Relaxed structures from a DFT study of an ordered monolayer of the amine C10H6F17N (R-NH2 → RNH2*, R = 1H,1H,2H,2H-perfluorodecyl) on bare anatase TiO2(101)

They can include metastable forms, forms that only their symmetry keeps from distorting, and reference structures, such as a clean host or a free molecule. Many lattices were held, and may come from another functional. Learned potentials proposed many of the starting structures, and made any amorphous part.

A slab (20 C, 34 F, 12 H, 2 N, 48 O and 24 Ti atoms), relaxed in rev-vdW-DF2 with the first 18 atoms held:
140
Lattice="-5.6626 -5.1237 0 5.6626 -5.1237 0 0 0 48" pbc="T T F"
O -0.002 -8.722 1
O -1.889 -3.598 1
O 1.886 -3.598 1
O -1.889 -6.62 1.66
O 1.886 -6.62 1.66
O -0.002 -1.496 1.66
Ti -0.001 -7.128 1.879
Ti -1.889 -2.004 1.879
Ti 1.886 -2.004 1.879
Ti -0.002 -9.903 2.408
O -3.777 -5.164 2.402
O -0.002 -5.164 2.402
O 3.773 -5.164 2.402
Ti -1.89 -4.779 2.408
Ti 1.885 -4.779 2.408
O -0.001 -8.077 3.378
O -1.889 -2.953 3.378
O 1.886 -2.953 3.378
O -1.889 -5.213 4.478
O 1.885 -5.208 4.469
O -0.001 -0.089 4.477
Ti -0.003 -8.592 5.335
Ti -1.89 -3.47 5.337
Ti 1.886 -3.453 5.337
O -1.889 -8.174 5.394
O 1.885 -8.176 5.391
O -0.003 -3.051 5.393
O -3.777 -6.68 5.986
O -0.002 -6.68 5.981
O 3.772 -6.679 5.978
Ti 1.886 -6.295 6.03
Ti -1.886 -6.3 6.06
Ti -0.006 -1.178 6.055
O -0.009 -9.625 6.89
O -1.886 -4.5 6.892
O 1.885 -4.495 6.886
O -1.894 -6.715 8.037
O 1.889 -6.704 8.005
O -0.004 -1.594 8.034
Ti 1.882 -4.901 8.849
Ti -0.007 -10.053 8.854
Ti -1.891 -4.933 8.862
O -3.779 -4.525 8.913
O -0.006 -4.527 8.931
O 3.772 -4.533 8.939
O -0.006 -8.16 9.51
Ti 1.884 -7.758 9.542
O -1.891 -3.036 9.523
O 1.884 -3.042 9.533
Ti -1.885 -7.77 9.63
Ti -0.01 -2.645 9.622
O -1.901 -5.983 10.439
O 1.869 -5.985 10.413
O 0.011 -0.859 10.432
O 1.873 -8.208 11.502
O -1.881 -8.222 11.58
O -0.003 -3.096 11.582
Ti 1.878 -6.341 12.413
O 3.772 -5.972 12.433
Ti 0.002 -1.277 12.437
Ti -1.895 -6.415 12.456
O -3.78 -6.008 12.491
O -0.016 -5.974 12.475
Ti -3.784 -4.009 13.018
O -1.927 -4.533 13.244
Ti 3.787 -4.064 13.188
Ti -0.038 -4.045 13.188
O 0.029 -9.663 13.264
O 1.874 -4.537 13.263
O 1.878 -7.512 13.912
O -1.866 -7.516 13.976
O -0.072 -2.362 13.974
H 4.448 -6.011 14.998
H 0.319 -5.913 15.214
N 3.862 -5.181 15.192
N -0.032 -4.95 15.325
H 2.924 -5.547 15.382
H -2 -5.601 15.495
H 0.678 -4.413 15.837
H -1.723 -3.922 16.022
H -0.247 -9.213 16.06
C -1.316 -4.945 16.051
C 4.398 -4.418 16.329
H 3.79 -3.509 16.453
F 2.61 -6.679 17.444
F -3.254 -6.645 17.42
H -0.652 -6.394 17.538
C -1.197 -5.435 17.501
H -0.563 -0.972 17.546
C 4.479 -5.19 17.651
F 2.199 -4.585 18.046
F -3.335 -4.513 18.025
C -2.566 -5.659 18.114
H -0.646 -4.715 18.129
C 3.12 -5.615 18.178
H 4.957 -4.55 18.41
C -2.492 -6.082 19.617
F 1.289 -7.514 19.663
F -1.655 -7.17 19.687
C 3.167 -6.044 19.678
F 1.281 -2.407 19.668
F -1.626 -1.98 19.754
F -4.69 -5.392 20.198
C -3.842 -6.458 20.32
F 0.955 -5.397 20.25
F -1.921 -5.043 20.3
C 1.813 -6.455 20.351
F 3.687 -4.992 20.383
C -3.712 -6.818 21.848
F 0.109 -8.383 21.905
C 1.938 -6.85 21.87
F 0.118 -3.229 21.894
F -2.847 -2.768 21.969
F 2.843 -2.721 21.968
F -0.304 -6.256 22.415
F -0.286 -1.102 22.41
F 2.432 -5.774 22.547
F -3.232 -5.722 22.503
C 0.605 -2.129 22.538
C 0.588 -7.28 22.552
F -1.112 -9.169 24.146
C 0.713 -7.624 24.083
F -1.08 -4.034 24.144
C 0.74 -2.483 24.065
F 1.603 -8.649 24.225
F 1.623 -3.516 24.194
F -1.539 -7.039 24.637
F -1.515 -1.905 24.63
F 1.183 -6.527 24.745
F 1.223 -1.393 24.731
C -0.631 -8.052 24.763
C -0.6 -2.912 24.754
C -0.527 -8.377 26.292
C -0.486 -3.232 26.283
F 0.362 -9.366 26.523
F 0.411 -4.213 26.514
F 3.915 -3.659 26.714
F -1.701 -3.645 26.713
F -0.166 -7.284 26.997
F -0.13 -2.134 26.983

A slab (20 C, 34 F, 12 H, 2 N, 48 O and 24 Ti atoms), relaxed in rev-vdW-DF2 with the first 18 atoms held:
140
Lattice="-9.4376 5.1237 0 -1.8875 -5.1237 0 0 0 48" pbc="T T F"
O -1.889 -3.598 1
O -7.552 1.525 1
O -3.777 1.525 1
O -7.552 -1.496 1.66
O -3.777 -1.496 1.66
O -9.44 3.627 1.66
Ti -5.664 -2.004 1.879
Ti -1.889 -2.004 1.879
Ti -7.551 3.12 1.879
Ti -1.89 -4.779 2.408
O -9.439 -0.04 2.402
O -5.664 -0.04 2.402
O -1.889 -0.04 2.402
Ti -7.552 0.345 2.408
Ti -3.777 0.345 2.408
O -5.664 -2.953 3.378
O -1.889 -2.953 3.378
O -7.552 2.171 3.378
O -7.549 -0.089 4.466
O -3.775 -0.094 4.477
O -9.439 5.031 4.48
Ti -1.888 -3.475 5.337
Ti -3.772 1.648 5.335
Ti -7.553 1.666 5.334
O -3.775 -3.06 5.396
O -9.44 2.067 5.396
O -5.661 2.068 5.389
O -5.661 -1.561 5.98
O -1.888 -1.562 5.982
Ti -7.546 -1.177 6.025
O -7.552 3.563 5.978
Ti -3.774 -1.184 6.056
Ti -9.443 3.941 6.061
O -1.89 -4.506 6.896
O -7.555 0.622 6.881
O -3.771 0.614 6.891
O -7.552 -1.588 8
O -3.766 -1.603 8.035
O -9.445 3.523 8.037
Ti -7.557 0.214 8.845
Ti -1.89 -4.939 8.86
Ti -3.771 0.18 8.852
O -9.442 0.586 8.935
O -5.662 0.59 8.907
O -1.889 0.58 8.942
O -1.891 -3.052 9.546
O -5.661 -3.045 9.503
O -7.551 2.08 9.51
Ti -5.654 2.482 9.535
Ti -3.778 -2.66 9.627
Ti -9.445 2.47 9.629
O -7.548 -0.869 10.409
O -3.788 -0.871 10.435
O -9.44 4.253 10.436
O -5.65 2.027 11.492
O -3.803 -3.109 11.585
O -9.429 2.021 11.582
Ti -3.784 -1.292 12.432
Ti -7.563 -1.244 12.411
Ti -9.449 3.847 12.446
O -9.445 -0.859 12.463
O -5.666 -0.891 12.47
O -1.899 -0.862 12.458
Ti -5.658 1.095 13.006
Ti -3.783 -4.066 13.2
O -7.526 0.575 13.222
Ti -9.457 1.071 13.189
O -1.893 -4.546 13.282
O -3.813 0.581 13.257
O -5.712 2.71 13.906
O -3.741 -2.382 13.98
O -9.459 2.753 13.97
H -2.628 -0.864 14.938
H -8.729 -0.769 15.061
N -2.08 -0.036 15.221
N -9.209 0.119 15.278
H -1.19 -0.409 15.564
H -7.588 1.414 15.569
H -10.096 -0.13 15.727
H -3.459 1.45 15.782
C -8.388 0.959 16.172
C -2.807 0.711 16.275
H -9.022 1.779 16.541
H -2.988 -3.104 16.64
H -3.457 0.043 16.864
H -7.192 -0.682 16.966
C -3.751 -3.659 17.213
C -7.784 0.172 17.341
F -5.813 1.523 17.407
F -0.232 -0.269 17.552
H -4.334 -2.928 17.794
H -8.573 -0.23 17.996
C -1.171 0.545 18.204
C -6.87 1.049 18.174
F -7.55 2.163 18.63
F -1.264 -3.136 18.747
F -2.079 -0.308 18.786
F -5.434 -0.685 18.898
C -2.299 -3.821 19.339
C -6.264 0.292 19.4
F -4.43 1.764 19.773
F -3.171 -2.916 19.876
F -10.287 -0.482 19.951
F -7.299 -0.317 20.055
C -5.458 1.148 20.437
C -11.156 0.421 20.5
F -6.29 2.1 20.946
F -3.962 -0.574 21.123
F -0.862 -0.257 21.084
F -9.344 1.877 21.076
C -4.855 0.322 21.633
C -10.414 1.229 21.629
F -5.005 -3.237 22.136
F -1.847 -2.972 22.125
F -5.874 -0.359 22.239
F -9.031 -0.591 22.311
C -4.129 1.185 22.73
C -9.885 0.344 22.819
F -5.03 2.062 23.257
F -2.604 -0.538 23.374
F -7.965 1.638 23.41
F -9.054 4.831 23.403
C -3.511 0.335 23.901
C -9.128 1.152 23.937
F -9.903 2.201 24.336
F -3.559 -3.371 24.455
F -4.51 -0.376 24.503
F -8.207 -0.876 24.839
C -2.779 1.174 25.004
C -8.788 0.303 25.212
F -5.493 -2.971 25.472
F -6.591 1.171 25.69
F -1.574 -0.73 25.866
F -9.944 0.037 25.883
C -2.31 0.338 26.245
C -7.82 1.004 26.222
F -8.306 2.21 26.591
F -3.438 -3.989 27.029
F -3.37 -0.092 26.963
F -7.712 0.222 27.319

A slab (20 C, 34 F, 12 H, 2 N, 48 O and 24 Ti atoms), relaxed in rev-vdW-DF2 with the first 18 atoms held:
140
Lattice="-5.6626 -5.1237 0 5.6626 -5.1237 0 0 0 48" pbc="T T F"
O -0.002 -8.722 1
O -1.889 -3.598 1
O 1.886 -3.598 1
O -1.889 -6.62 1.66
O 1.886 -6.62 1.66
O -0.002 -1.496 1.66
Ti -0.001 -7.128 1.879
Ti -1.889 -2.004 1.879
Ti 1.886 -2.004 1.879
Ti -0.002 -9.903 2.408
O -3.777 -5.164 2.402
O -0.002 -5.164 2.402
O 3.773 -5.164 2.402
Ti -1.89 -4.779 2.408
Ti 1.885 -4.779 2.408
O -0.001 -8.077 3.378
O -1.889 -2.953 3.378
O 1.886 -2.953 3.378
O -1.888 -5.212 4.479
O 1.884 -5.211 4.478
O 0 -0.084 4.471
Ti -0.003 -8.576 5.336
Ti -1.89 -3.468 5.337
Ti 1.887 -3.467 5.336
O -1.89 -8.172 5.392
O 1.886 -8.173 5.393
O -0.001 -3.051 5.392
O -3.777 -6.678 5.981
O -0.002 -6.679 5.987
O 3.774 -6.678 5.978
Ti -0.001 -1.171 6.03
Ti -1.893 -6.297 6.059
Ti 1.89 -6.3 6.056
O -0.002 -9.617 6.887
O -1.895 -4.499 6.892
O 1.894 -4.499 6.891
O -1.888 -6.713 8.039
O 1.885 -6.714 8.032
O -0.003 -1.579 8.007
Ti -0.003 -10.02 8.847
Ti -1.891 -4.93 8.865
Ti 1.888 -4.927 8.858
O -3.776 -4.527 8.932
O -0.001 -4.523 8.913
O 3.773 -4.528 8.94
O -0.002 -8.163 9.537
O -1.889 -3.033 9.514
O 1.886 -3.034 9.517
Ti -0.001 -2.633 9.542
Ti -1.896 -7.762 9.63
Ti 1.893 -7.765 9.619
O -1.88 -5.978 10.442
O 1.873 -5.982 10.432
O 0.007 -0.863 10.416
O -0.006 -3.089 11.509
O -1.903 -8.216 11.581
O 1.905 -8.223 11.57
Ti 1.88 -6.405 12.446
Ti -0.001 -1.215 12.406
Ti -1.878 -6.413 12.472
O -3.763 -5.982 12.475
O -0.002 -5.997 12.486
O 3.768 -5.981 12.457
Ti 0.001 -4.005 13.029
O 0 -9.659 13.227
Ti -3.737 -4.06 13.166
Ti 3.751 -4.062 13.176
O -1.854 -4.543 13.291
O 1.856 -4.536 13.257
O -0.008 -2.38 13.92
O -1.894 -7.519 13.978
O 1.915 -7.5 13.957
H 4.208 -5.953 15.149
H -4.496 -5.708 15.25
N 3.807 -5.013 15.287
N -3.904 -4.869 15.314
H 1.893 -5.798 15.502
H -4.463 -4.11 15.722
H -2.306 -6.11 15.817
H 4.495 -4.454 15.803
H -1.951 -4.378 15.916
C 2.543 -5.096 16.041
H 2.069 -4.103 16.028
C -2.714 -5.141 16.142
F 0.919 -7.097 17.485
H 3.406 -6.457 17.515
C 2.747 -5.572 17.487
F 1.556 -2.087 17.51
C -2.955 -5.112 17.657
F -5.325 -5.384 17.823
F 0.485 -4.971 17.954
H -3.168 -4.088 18.004
C -4.102 -5.978 18.136
C 1.43 -5.968 18.118
H 3.217 -4.789 18.106
H -2.035 -5.436 18.168
C 1.555 -6.282 19.644
F -0.267 -7.808 19.747
C -4.06 -6.227 19.682
F -0.231 -2.621 19.653
F 2.474 -7.296 19.768
F -3.103 -7.181 19.904
F -0.65 -5.675 20.267
F 5.039 -5.64 20.268
F 2.053 -5.163 20.253
F -3.661 -5.062 20.282
C 0.24 -6.707 20.382
C 0.262 -1.554 20.355
C 0.409 -7.043 21.91
C 0.405 -1.953 21.871
F -1.426 -8.568 22.006
F 1.299 -8.07 22.027
F -1.448 -3.443 21.952
F 1.251 -3.019 21.961
F -1.816 -6.437 22.518
F 3.843 -6.433 22.462
F 0.908 -5.939 22.536
F 0.95 -0.889 22.53
C -0.924 -7.464 22.634
C -0.94 -2.345 22.585
C -0.784 -2.675 24.116
C -0.76 -7.801 24.161
F -2.6 -4.225 24.244
F 0.129 -8.829 24.289
F 3.081 -4.224 24.277
F 0.108 -3.699 24.256
F 2.635 -7.213 24.703
F -3.002 -7.218 24.766
F -0.269 -6.7 24.803
C -2.112 -3.095 24.831
F -0.3 -1.569 24.754
C -2.087 -8.226 24.877
C -1.974 -3.391 26.363
C 3.719 -3.419 26.403
F -1.084 -4.38 26.593
F 4.595 -4.424 26.615
F -3.185 -3.782 26.825
F 2.504 -3.797 26.865
F -1.591 -2.286 27.037
F -1.54 -7.452 27.088

A slab (10 C, 17 F, 6 H, 1 N, 32 O and 16 Ti atoms), relaxed in rev-vdW-DF2 with the first 12 atoms held:
82
Lattice="1.8875 5.1237 0 -7.5501 0 0 0 0 48" pbc="T T F"
O -3.777 1.525 1
O -0.002 1.525 1
O -5.664 3.627 1.66
O -1.889 3.627 1.66
Ti -3.776 3.12 1.878
Ti -0.001 3.12 1.878
Ti -3.777 0.345 2.408
Ti -0.002 0.345 2.408
O -3.777 5.083 2.402
O -0.002 5.083 2.402
O -3.776 2.171 3.378
O -0.001 2.171 3.378
O -5.664 5.037 4.471
O -1.89 5.034 4.479
Ti -3.776 1.651 5.336
Ti -0.004 1.664 5.336
O -5.664 2.07 5.392
O -1.89 2.069 5.395
O -3.777 3.568 5.982
O -0.002 3.566 5.976
Ti -5.662 3.948 6.032
Ti -1.891 3.945 6.06
O -3.774 0.62 6.892
O -0.006 0.623 6.887
O -5.67 3.534 8.01
O -1.882 3.529 8.037
Ti -3.773 0.186 8.86
Ti -0.005 0.213 8.851
O -5.663 0.593 8.915
O -1.889 0.588 8.939
O -3.775 2.086 9.512
O -0.002 2.08 9.528
Ti -5.658 2.485 9.552
Ti -1.894 2.476 9.633
O -5.66 4.254 10.418
O -1.896 4.262 10.438
O -5.64 2.021 11.518
O -1.9 2.02 11.579
Ti -5.658 3.883 12.424
Ti -1.887 3.833 12.458
O -3.772 4.249 12.471
O -0.006 4.265 12.463
Ti -5.663 1.1 13.044
O 0.021 0.581 13.234
Ti -1.91 1.055 13.189
O -3.799 0.575 13.305
O -5.694 2.729 13.916
O -1.885 2.736 13.966
H 0.69 4.381 15.099
N -1.693 0.145 15.275
H -3.817 1.761 15.573
H -1.601 4.271 15.611
H -1.018 0.755 15.75
F -5.92 0.489 16.041
C -0.966 4.994 16.145
C -3.644 1.144 16.469
C -4.992 0.765 17.049
H -0.638 4.522 17.087
H -3.103 1.767 17.201
F -5.692 3.021 17.269
F -0.431 1.935 17.629
F -3.006 4.735 17.801
C -5.616 1.85 17.972
C 0.506 1.53 18.555
F -7.19 0.193 18.737
F -4.752 2.03 19.024
F -1.938 3.163 19.489
F 0.647 3.527 19.839
C 0.205 2.24 19.922
F -1.855 1.033 20.099
C -1.316 2.271 20.31
F -6.657 1.59 20.904
F -3.474 4.1 21.379
F -3.844 1.941 21.774
C -1.582 2.687 21.801
C -3.079 3.021 22.115
F -0.824 3.788 22.087
F -1.197 1.659 22.613
C -3.387 3.363 23.61
F -4.706 3.644 23.714
F -2.681 4.445 24.008
F -3.102 2.325 24.423

A slab (10 C, 17 F, 6 H, 1 N, 32 O and 16 Ti atoms), relaxed in rev-vdW-DF2 with the first 12 atoms held:
82
Lattice="1.8875 5.1237 0 -7.5501 0 0 0 0 48" pbc="T T F"
O -3.777 1.525 1
O -0.002 1.525 1
O -5.664 3.627 1.66
O -1.889 3.627 1.66
Ti -3.776 3.12 1.878
Ti -0.001 3.12 1.878
Ti -3.777 0.345 2.408
Ti -0.002 0.345 2.408
O -3.777 5.083 2.402
O -0.002 5.083 2.402
O -3.776 2.171 3.378
O -0.001 2.171 3.378
O -5.666 5.035 4.469
O -1.891 5.032 4.477
Ti -3.778 1.648 5.336
Ti -0.007 1.662 5.336
O -5.665 2.066 5.393
O -1.892 2.067 5.395
O -3.779 3.566 5.981
O -0.004 3.564 5.973
Ti -5.664 3.946 6.029
Ti -1.894 3.943 6.056
O -3.773 0.615 6.891
O -0.01 0.618 6.887
O -5.674 3.528 8.007
O -1.885 3.52 8.034
Ti -3.776 0.176 8.86
Ti -0.008 0.203 8.851
O -5.666 0.584 8.909
O -1.892 0.576 8.943
O -3.777 2.076 9.507
O -0.006 2.071 9.523
Ti -5.661 2.474 9.546
Ti -1.898 2.468 9.628
O -5.653 4.24 10.418
O -1.905 4.251 10.437
O -5.651 1.994 11.507
O -1.905 2.008 11.578
Ti -5.674 3.853 12.422
O -0.005 4.252 12.446
Ti -1.889 3.815 12.463
O -3.777 4.209 12.494
Ti -5.657 1.067 13.029
O 0.018 0.541 13.249
Ti -1.899 1.043 13.183
O -3.799 0.566 13.275
O -5.724 2.687 13.908
O -1.829 2.719 13.968
H 0.032 4.228 15.119
N -1.884 0.122 15.272
H -0.219 1.375 15.62
H -2.799 0.33 15.682
H -5.254 3.94 15.655
F -5.281 0.464 16.116
C -0.781 0.588 16.149
C -5.509 4.559 16.534
F -2.783 3.198 17.004
H -1.203 1.041 17.057
C -4.221 5.087 17.12
H -5.999 3.902 17.269
C -3.393 4.022 17.913
F -6.349 1.024 17.975
F -3.445 0.412 18.232
F -0.626 2.996 18.513
F -4.256 3.266 18.661
C -2.325 4.613 18.903
C -1.352 3.557 19.527
F -4.877 0.112 19.914
F 0.663 4.778 19.893
F -2.102 2.585 20.128
C -0.322 4.121 20.581
F 0.628 1.925 20.656
F -4.912 3.554 21.296
F -0.93 5.004 21.418
C 0.327 2.987 21.459
C -5.918 3.424 22.204
F -0.59 2.591 22.391
F -5.321 1.172 22.782
F 1.421 4.631 22.809
C -5.425 2.419 23.298
F -4.203 2.815 23.723
F -6.262 2.394 24.354

A slab (10 C, 17 F, 6 H, 1 N, 32 O and 16 Ti atoms), relaxed in rev-vdW-DF2 with the first 12 atoms held:
82
Lattice="1.8875 5.1237 0 -7.5501 0 0 0 0 48" pbc="T T F"
O -3.777 1.525 1
O -0.002 1.525 1
O -5.664 3.627 1.66
O -1.889 3.627 1.66
Ti -3.776 3.12 1.878
Ti -0.001 3.12 1.878
Ti -3.777 0.345 2.408
Ti -0.002 0.345 2.408
O -3.777 5.083 2.402
O -0.002 5.083 2.402
O -3.776 2.171 3.378
O -0.001 2.171 3.378
O -5.665 5.036 4.471
O -1.891 5.033 4.479
Ti -3.777 1.649 5.336
Ti -0.005 1.663 5.337
O -5.664 2.068 5.393
O -1.891 2.068 5.395
O -3.778 3.567 5.981
O -0.003 3.565 5.975
Ti -5.662 3.948 6.032
Ti -1.893 3.943 6.059
O -3.774 0.617 6.893
O -0.006 0.62 6.887
O -5.67 3.53 8.011
O -1.886 3.523 8.037
Ti -3.774 0.18 8.859
Ti -0.005 0.208 8.854
O -5.664 0.59 8.915
O -1.89 0.58 8.943
O -3.775 2.079 9.514
O -0.003 2.076 9.524
Ti -5.658 2.481 9.553
Ti -1.895 2.469 9.632
O -5.65 4.248 10.42
O -1.9 4.253 10.438
O -5.652 2.012 11.517
O -1.894 2.01 11.582
Ti -5.659 3.867 12.432
O 0 4.263 12.448
Ti -1.883 3.824 12.453
O -3.77 4.229 12.481
Ti -5.656 1.088 13.041
Ti -1.897 1.044 13.194
O -3.799 0.575 13.275
O 0.027 0.557 13.269
O -5.701 2.71 13.92
O -1.844 2.727 13.969
H 0.719 4.343 15.09
N 0.026 5.094 15.226
H -0.875 4.619 15.36
H -2.965 2.34 15.956
H -0.612 1.391 16.123
C -1.494 0.79 16.4
F -4.58 0.422 16.511
C -2.605 1.755 16.818
H -1.209 0.157 17.257
F -5.344 2.854 17.332
C -3.791 1.066 17.462
H -2.187 2.462 17.551
C -4.71 2.056 18.25
F -3.382 0.081 18.341
F -6.517 0.501 18.494
F 0.071 3.026 18.878
F -3.904 2.849 19.025
C -5.769 1.402 19.205
C 0.792 2.421 19.872
F -5.098 0.743 20.189
F -1.196 1.137 20.169
F -6.027 3.37 20.528
C -0.236 1.795 20.889
F -1.281 3.944 21.029
F -3.213 2.212 21.634
F -7.159 0.9 21.702
C -0.927 2.875 21.8
C -2.207 2.359 22.54
F -0.024 3.286 22.738
F -1.941 1.145 23.109
F -2.915 4.56 23.188
C -2.738 3.307 23.667
F -3.929 2.833 24.096
F -1.888 3.35 24.713

A slab (20 C, 34 F, 12 H, 2 N, 80 O and 40 Ti atoms), relaxed in rev-vdW-DF2 with the first 30 atoms held:
188
Lattice="-7.5501 -10.2475 0 5.6626 -5.1237 0 0 0 48" pbc="T T F"
O -1.89 -13.846 1
O -3.777 -8.722 1
O -0.002 -8.722 1
O -1.89 -3.598 1
O 1.886 -3.598 1
O -3.777 -11.744 1.66
O -0.002 -11.744 1.66
O -1.889 -6.62 1.66
O 1.886 -6.62 1.66
O -0.002 -1.496 1.66
Ti -1.889 -12.252 1.878
Ti -3.776 -7.128 1.878
Ti -0.001 -7.128 1.878
Ti 3.774 -7.128 1.878
Ti 1.886 -2.004 1.878
Ti -1.89 -15.026 2.408
O -5.664 -10.288 2.402
O -1.889 -10.288 2.402
Ti -3.777 -9.903 2.408
Ti -0.002 -9.903 2.408
O -3.777 -5.164 2.402
O -0.002 -5.164 2.402
O 3.773 -5.164 2.402
Ti -1.89 -4.779 2.408
Ti 1.885 -4.779 2.408
O -1.889 -13.2 3.378
O -3.776 -8.077 3.378
O -0.002 -8.077 3.378
O -1.889 -2.953 3.378
O 1.886 -2.953 3.378
O -3.775 -10.34 4.48
O -0.002 -10.337 4.472
O -1.891 -5.218 4.478
O 1.885 -5.212 4.469
O 0 -0.089 4.471
Ti -1.889 -13.711 5.337
Ti -3.775 -8.601 5.337
Ti -0.005 -8.587 5.338
Ti -1.89 -3.479 5.337
Ti 1.887 -3.462 5.337
O -3.776 -13.303 5.393
O -5.663 -8.181 5.392
O -1.891 -8.183 5.396
O 1.885 -8.181 5.391
O -0.003 -3.058 5.393
O -5.664 -11.807 5.978
O -1.888 -11.808 5.982
Ti 0.002 -11.424 6.033
O -3.777 -6.684 5.982
O -0.003 -6.684 5.975
O 3.773 -6.683 5.976
Ti 1.888 -6.3 6.029
Ti -0.006 -1.178 6.032
Ti -3.776 -11.429 6.061
Ti -1.892 -6.304 6.06
O -1.895 -14.753 6.888
O -3.776 -9.632 6.895
O -0.006 -9.631 6.89
O -1.893 -4.512 6.891
O 1.89 -4.505 6.886
O -3.777 -11.854 8.037
O -0.004 -11.847 8.015
O -1.887 -6.732 8.04
O 1.876 -6.719 8.004
O 0.007 -1.596 8.009
Ti -1.892 -15.171 8.855
Ti -3.774 -10.072 8.862
Ti -0.011 -10.049 8.856
O -5.665 -9.667 8.922
O -1.893 -9.673 8.943
O 1.881 -9.672 8.922
Ti -1.893 -4.96 8.868
Ti 1.884 -4.924 8.855
O -0.005 -4.547 8.92
O 3.772 -4.544 8.933
O -1.89 -13.302 9.527
O -3.776 -8.175 9.524
O -0.006 -8.179 9.523
Ti 1.888 -7.773 9.544
O 1.882 -3.055 9.527
O -1.893 -3.045 9.483
Ti -3.78 -12.907 9.634
Ti -5.659 -7.774 9.558
Ti -1.895 -7.78 9.645
Ti -0.014 -2.65 9.552
O -3.781 -11.124 10.44
O -0.006 -11.134 10.427
O -1.897 -6.002 10.444
O 1.879 -6.009 10.418
O -0.009 -0.887 10.42
O -5.653 -8.251 11.525
O 1.909 -8.247 11.5
O -0.037 -3.133 11.515
O -3.775 -13.372 11.579
O -1.894 -8.257 11.596
Ti 0 -11.519 12.435
Ti 1.875 -6.4 12.439
Ti -0.001 -1.273 12.437
Ti -3.783 -11.554 12.459
O -5.67 -11.139 12.455
O -1.898 -11.136 12.486
Ti -1.894 -6.46 12.5
O -3.777 -6.04 12.476
O -0.014 -6.027 12.469
O 3.765 -6.003 12.48
Ti -5.671 -9.176 13.049
Ti 1.9 -9.183 13.015
Ti -0.042 -4.063 13.039
O 0.028 -9.696 13.234
Ti -1.911 -9.225 13.206
Ti 3.75 -4.087 13.187
O -1.874 -14.82 13.265
O -3.804 -9.702 13.321
O -1.903 -4.576 13.276
O 1.852 -4.571 13.257
O -0.034 -12.678 13.931
O 1.878 -7.572 13.899
O -0.009 -2.434 13.907
O -3.806 -12.65 13.959
O -1.906 -7.549 13.99
H -1.003 -10.899 15.147
N -1.626 -10.095 15.315
H 4.536 -5.658 15.273
N 3.901 -4.851 15.344
F -0.199 -5.208 15.537
H 1.631 -3.447 15.522
H -3.325 -11.275 15.56
H 2.23 -6.066 15.581
H -3.901 -8.731 15.742
H -1.063 -9.386 15.801
H 4.431 -4.111 15.822
F -5.734 -10.426 16.109
C 2.724 -5.259 16.143
C -2.75 -10.551 16.156
F -2.819 -4.108 16.33
C 1.736 -4.105 16.399
C -3.648 -9.388 16.592
F -0.768 -2.619 16.646
C 0.382 -4.71 16.708
H -2.374 -11.073 17.051
C -4.935 -9.958 17.145
H 3.045 -5.678 17.11
F -0.802 -13.247 17.159
H 2.051 -3.48 17.249
H -3.157 -8.772 17.361
C -0.677 -3.777 17.362
C -2.131 -4.393 17.476
F 0.525 -5.785 17.564
F -2.064 -5.747 17.613
F 0.573 -8.513 17.724
F -4.673 -11.054 17.961
C -5.809 -8.987 18.003
F 0.15 -0.511 18.21
F -3.229 -13.741 18.344
F 1.023 -10.597 18.325
F -0.228 -3.461 18.62
C 1.188 -9.286 18.667
C 2.721 -8.946 18.69
F 2.857 -7.586 18.698
F -4.994 -8.25 18.817
C -6.859 -9.718 18.913
F -1.542 -9.887 19.114
C -2.38 -13.945 19.404
F -1.385 -7.698 19.461
F 2.176 -4.471 19.675
F -1.9 -12.737 19.809
F -2.421 -4.336 19.845
F -6.215 -10.204 20.015
C -1.066 -8.922 19.966
C 0.491 -9.046 20.059
F 4.347 -5.705 20.431
F -4.703 -12.757 20.485
F 0.975 -7.897 20.612
C 4.362 -4.35 20.593
C 2.878 -3.861 20.679
F 0.794 -10.094 20.88
F -3.127 -8.777 21.126
C -1.825 -9.087 21.323
F 0.094 -5.124 21.271
F 0.216 -2.932 21.452
F -2.551 -14.298 21.761
F -1.75 -10.356 21.772
C 2.174 -4.187 22.04
C 0.611 -4.107 21.992
F -1.311 -8.252 22.254
F 2.508 -5.453 22.43
F 2.608 -3.303 22.98
F 0.133 -4.189 23.253
